Relaxed structures: Ag2V3S6Se

Films of Ag2V3S6Se with (10-10) faces were cut to different thicknesses. Each has the bulk's composition, and bare surfaces. Indices refer to the conventional cell of the ordered crystal (P-62m). The in-plane lattice was held at the bulk's, and all atoms relaxed.

Ag2V3S6Se (P-62m), relaxed in PBEsol:
{"group": "P-62m", "cell": {"a": 5.409, "c": 7.796}, "sites": [["Ag", "2c", "1/3", "2/3", 0], ["S", "2e", 0, 0, 0.3171], ["S", "4h", "1/3", "2/3", 0.3122], ["Se", "1a", 0, 0, 0], ["V", "3g", 0, 0.3366, 0.5]]}

Ag2V3S6Se (P-62m), relaxed in r2SCAN+rVV10:
{"group": "P-62m", "cell": {"a": 5.483, "c": 7.831}, "sites": [["Ag", "2c", "1/3", "2/3", 0], ["S", "2e", 0, 0, 0.3179], ["S", "4h", "1/3", "2/3", 0.3138], ["Se", "1a", 0, 0, 0], ["V", "3g", 0, 0.336, 0.5]]}

The (10-10) surface of Ag2V3S6Se (P-62m), 4.7 Å film, relaxed in r2SCAN:
12
Lattice="5.517 0 0 0 7.8474 0 0 0 16.153" pbc="T T F"
S 0.046 2.309 6.269
S 0.046 5.538 6.269
Ag 5.061 0 6.684
V 4.207 3.924 6.754
Se 2.707 0 8.077
S 2.73 2.539 8.077
V 0.698 3.924 8.077
S 2.73 5.308 8.077
V 4.207 3.924 9.399
Ag 5.061 0 9.469
S 0.046 2.309 9.884
S 0.046 5.538 9.884

The (10-10) surface of Ag2V3S6Se (P-62m), 4.7 Å film, relaxed in PBEsol:
12
Lattice="5.4088 0 0 0 7.7957 0 0 0 16.153" pbc="T T F"
S 0.017 2.359 6.362
S 0.017 5.436 6.362
Ag 5.222 0 6.725
V 3.916 3.898 6.82
Se 2.614 0 8.077
S 2.641 2.426 8.077
V 0.804 3.898 8.077
S 2.641 5.37 8.077
V 3.916 3.898 9.333
Ag 5.222 0 9.428
S 0.017 2.359 9.791
S 0.017 5.436 9.791

The (10-10) surface of Ag2V3S6Se (P-62m), 4.7 Å film, relaxed in r2SCAN+rVV10:
12
Lattice="5.4829 0 0 0 7.8317 0 0 0 16.153" pbc="T T F"
S 0.047 2.305 6.27
S 0.047 5.527 6.27
Ag 5.048 0 6.696
V 4.17 3.916 6.754
Se 2.678 0 8.077
S 2.708 2.528 8.077
V 0.695 3.916 8.077
S 2.708 5.304 8.077
V 4.17 3.916 9.399
Ag 5.048 0 9.457
S 0.047 2.305 9.883
S 0.047 5.527 9.883

The (10-10) surface of Ag2V3S6Se (P-62m), 9.4 Å film, spin-polarized, relaxed in r2SCAN (doubtful):
24
Lattice="5.517 0 0 0 7.8474 0 0 0 20.8373" pbc="T T F"
S 5.509 2.359 6.334
S 5.509 5.488 6.334
V 3.931 3.924 6.617
Ag 5.287 0 6.997
V 0.839 3.924 7.944
S 2.691 2.488 8
S 2.691 5.359 8
Se 2.678 0 8.117
S 5.509 2.486 9.603
V 3.659 3.924 9.615
S 5.509 5.361 9.603
Ag 0.325 0 9.911
Ag 3.084 0 10.927
S 2.751 2.486 11.234
V 0.901 3.924 11.222
S 2.751 5.361 11.234
Se 5.437 0 12.721
S 5.449 2.488 12.837
S 5.449 5.359 12.837
V 3.597 3.924 12.893
Ag 2.528 0 13.84
V 1.172 3.924 14.22
S 2.75 2.359 14.503
S 2.75 5.488 14.503

The (10-10) surface of Ag2V3S6Se (P-62m), 9.4 Å film, spin-polarized, relaxed in PBEsol:
24
Lattice="5.4088 0 0 0 7.7957 0 0 0 20.8373" pbc="T T F"
S 5.392 2.32 6.435
S 5.392 5.475 6.435
V 3.884 3.898 6.76
Ag 5.199 0 7.107
V 0.837 3.898 8.026
S 2.653 2.46 8.056
S 2.653 5.336 8.056
Se 2.632 0 8.156
S 0.006 2.45 9.648
V 3.611 3.898 9.626
S 0.006 5.346 9.648
Ag 0.189 0 9.944
Ag 2.893 0 10.893
S 2.71 2.45 11.189
V 0.907 3.898 11.211
S 2.71 5.346 11.189
Se 5.337 0 12.682
S 5.357 2.46 12.782
V 3.541 3.898 12.811
S 5.357 5.336 12.782
Ag 2.494 0 13.731
V 1.18 3.898 14.077
S 2.687 2.32 14.402
S 2.687 5.475 14.402

The (10-10) surface of Ag2V3S6Se (P-62m), 14.1 Å film, relaxed in r2SCAN:
36
Lattice="5.517 0 0 0 7.8474 0 0 0 25.5216" pbc="T T F"
S 5.479 2.307 6.287
S 5.479 5.54 6.287
V 4.084 3.924 6.723
Ag 5.201 0 7.052
S 2.669 2.494 7.942
V 0.79 3.924 7.942
S 2.669 5.353 7.942
Se 2.631 0 8.048
S 5.5 2.475 9.605
V 3.676 3.924 9.56
S 5.5 5.372 9.605
Ag 0.267 0 9.885
Ag 2.979 0 11.131
S 2.761 2.467 11.155
V 0.929 3.924 11.151
S 2.761 5.381 11.155
Se 5.496 0 12.761
S 5.505 2.517 12.761
V 3.636 3.924 12.761
S 5.505 5.33 12.761
Ag 2.979 0 14.39
S 2.761 2.467 14.366
V 0.929 3.924 14.371
S 2.761 5.381 14.366
Ag 0.267 0 15.636
S 5.5 2.475 15.916
S 5.5 5.372 15.916
V 3.676 3.924 15.961
Se 2.631 0 17.474
S 2.669 2.494 17.579
V 0.79 3.924 17.579
S 2.669 5.353 17.579
Ag 5.201 0 18.469
V 4.084 3.924 18.799
S 5.479 2.307 19.235
S 5.479 5.54 19.235

The (10-10) surface of Ag2V3S6Se (P-62m), 14.1 Å film, relaxed in PBEsol:
36
Lattice="5.4088 0 0 0 7.7957 0 0 0 25.5216" pbc="T T F"
S 5.376 2.298 6.432
S 5.376 5.497 6.432
V 3.928 3.898 6.794
Ag 5.158 0 7.135
S 2.632 2.457 8.033
V 0.804 3.898 8.03
S 2.632 5.339 8.033
Se 2.604 0 8.146
V 3.614 3.898 9.61
S 5.403 2.443 9.652
S 5.403 5.353 9.652
Ag 0.155 0 9.95
Ag 2.826 0 11.189
S 2.722 2.437 11.185
V 0.928 3.898 11.171
S 2.722 5.359 11.185
Se 0.004 0 12.761
S 0.011 2.492 12.761
V 3.583 3.898 12.761
S 0.011 5.304 12.761
Ag 2.826 0 14.333
S 2.722 2.437 14.337
S 2.722 5.359 14.337
V 0.928 3.898 14.35
Ag 0.155 0 15.571
S 5.403 2.443 15.869
V 3.614 3.898 15.912
S 5.403 5.353 15.869
Se 2.604 0 17.375
S 2.632 2.457 17.488
V 0.804 3.898 17.492
S 2.632 5.339 17.488
Ag 5.158 0 18.386
V 3.928 3.898 18.727
S 5.376 2.298 19.089
S 5.376 5.497 19.089

The (10-10) surface of Ag2V3S6Se (P-62m), 14.1 Å film, relaxed in r2SCAN+rVV10:
36
Lattice="5.4829 0 0 0 7.8317 0 0 0 25.5216" pbc="T T F"
S 5.448 2.3 6.308
S 5.448 5.532 6.308
V 4.051 3.916 6.737
Ag 5.191 0 7.108
S 2.655 2.484 7.965
V 0.789 3.916 7.962
S 2.655 5.348 7.965
Se 2.617 0 8.075
S 5.466 2.464 9.616
V 3.652 3.916 9.575
S 5.466 5.367 9.616
Ag 0.244 0 9.923
Ag 2.94 0 11.159
S 2.744 2.456 11.163
V 0.925 3.916 11.156
S 2.744 5.376 11.163
Se 5.472 0 12.761
S 5.475 2.509 12.761
V 3.614 3.916 12.761
S 5.475 5.323 12.761
Ag 2.94 0 14.362
S 2.744 2.456 14.358
V 0.925 3.916 14.366
S 2.744 5.376 14.358
Ag 0.244 0 15.598
S 5.466 2.464 15.906
V 3.652 3.916 15.947
S 5.466 5.367 15.906
Se 2.617 0 17.447
S 2.655 2.484 17.557
V 0.789 3.916 17.56
S 2.655 5.348 17.557
Ag 5.191 0 18.414
V 4.051 3.916 18.784
S 5.448 2.3 19.213
S 5.448 5.532 19.213
